Relaxed surfaces of BaHfN2 (P4/nmm)

Miller indices refer to the conventional cell with roughly a = 4.1 Å, c = 8.3 Å. A slab's termination, or an adsorbate's site, needn't be the most stable one. Unless it was free, the lattice is the bulk crystal's, which may come from another functional.

A (100) slab (6 Ba, 6 Hf and 12 N atoms), relaxed in r2SCAN+rVV10:
24
Lattice="4.1226 0 0 0 8.3428 0 0 0 26.1066" pbc="T T F"
Ba 1.031 1.329 7.933
N 3.092 4.563 7.936
Hf 1.031 5.255 8.043
N 1.031 7.165 8.414
N 3.092 1.667 9.659
Hf 3.092 3.652 9.869
N 1.031 4.393 9.95
Ba 3.092 7.242 10.076
Ba 1.031 1.289 11.975
N 3.092 4.229 12.013
Hf 1.031 4.941 12.077
N 1.031 6.899 12.3
N 3.092 1.444 13.806
Hf 3.092 3.401 14.029
N 1.031 4.114 14.093
Ba 3.092 7.054 14.132
Ba 1.031 1.1 16.031
N 3.092 3.95 16.157
Hf 1.031 4.691 16.238
N 1.031 6.676 16.447
N 3.092 1.178 17.692
Hf 3.092 3.088 18.063
N 1.031 3.78 18.171
Ba 3.092 7.014 18.174

A (100) slab (10 Ba, 10 Hf and 20 N atoms), relaxed in r2SCAN+rVV10 with the first 16 atoms held:
40
Lattice="4.1226 0 0 0 8.3428 0 0 0 34.3518" pbc="T T F"
N 3.092 1.483 14.084
Hf 3.092 3.457 14.084
N 1.031 4.171 14.084
Ba 3.092 7.077 14.084
Ba 1.031 1.266 16.145
N 3.092 4.171 16.145
Hf 1.031 4.886 16.145
N 1.031 6.86 16.145
N 3.092 1.483 18.207
Hf 3.092 3.457 18.207
N 1.031 4.171 18.207
Ba 3.092 7.077 18.207
Ba 1.031 1.266 20.268
N 3.092 4.171 20.268
Hf 1.031 4.886 20.268
N 1.031 6.86 20.268
N 3.092 4.433 7.915
Ba 1.031 1.246 7.956
Hf 1.031 5.146 8.005
N 1.031 7.061 8.331
N 3.092 1.583 9.732
Hf 3.092 3.577 9.872
N 1.031 4.318 9.936
Ba 3.092 7.153 10.029
Ba 1.031 1.297 12.038
N 3.092 4.165 12.01
Hf 1.031 4.921 12.043
N 1.031 6.885 12.161
N 3.092 1.458 22.191
Hf 3.092 3.422 22.308
N 1.031 4.178 22.342
Ba 3.092 7.046 22.314
Ba 1.031 1.19 24.322
N 3.092 4.025 24.416
Hf 1.031 4.766 24.48
N 1.031 6.76 24.62
N 3.092 1.281 26.021
Hf 3.092 3.196 26.347
N 1.031 3.91 26.437
Ba 3.092 7.097 26.396
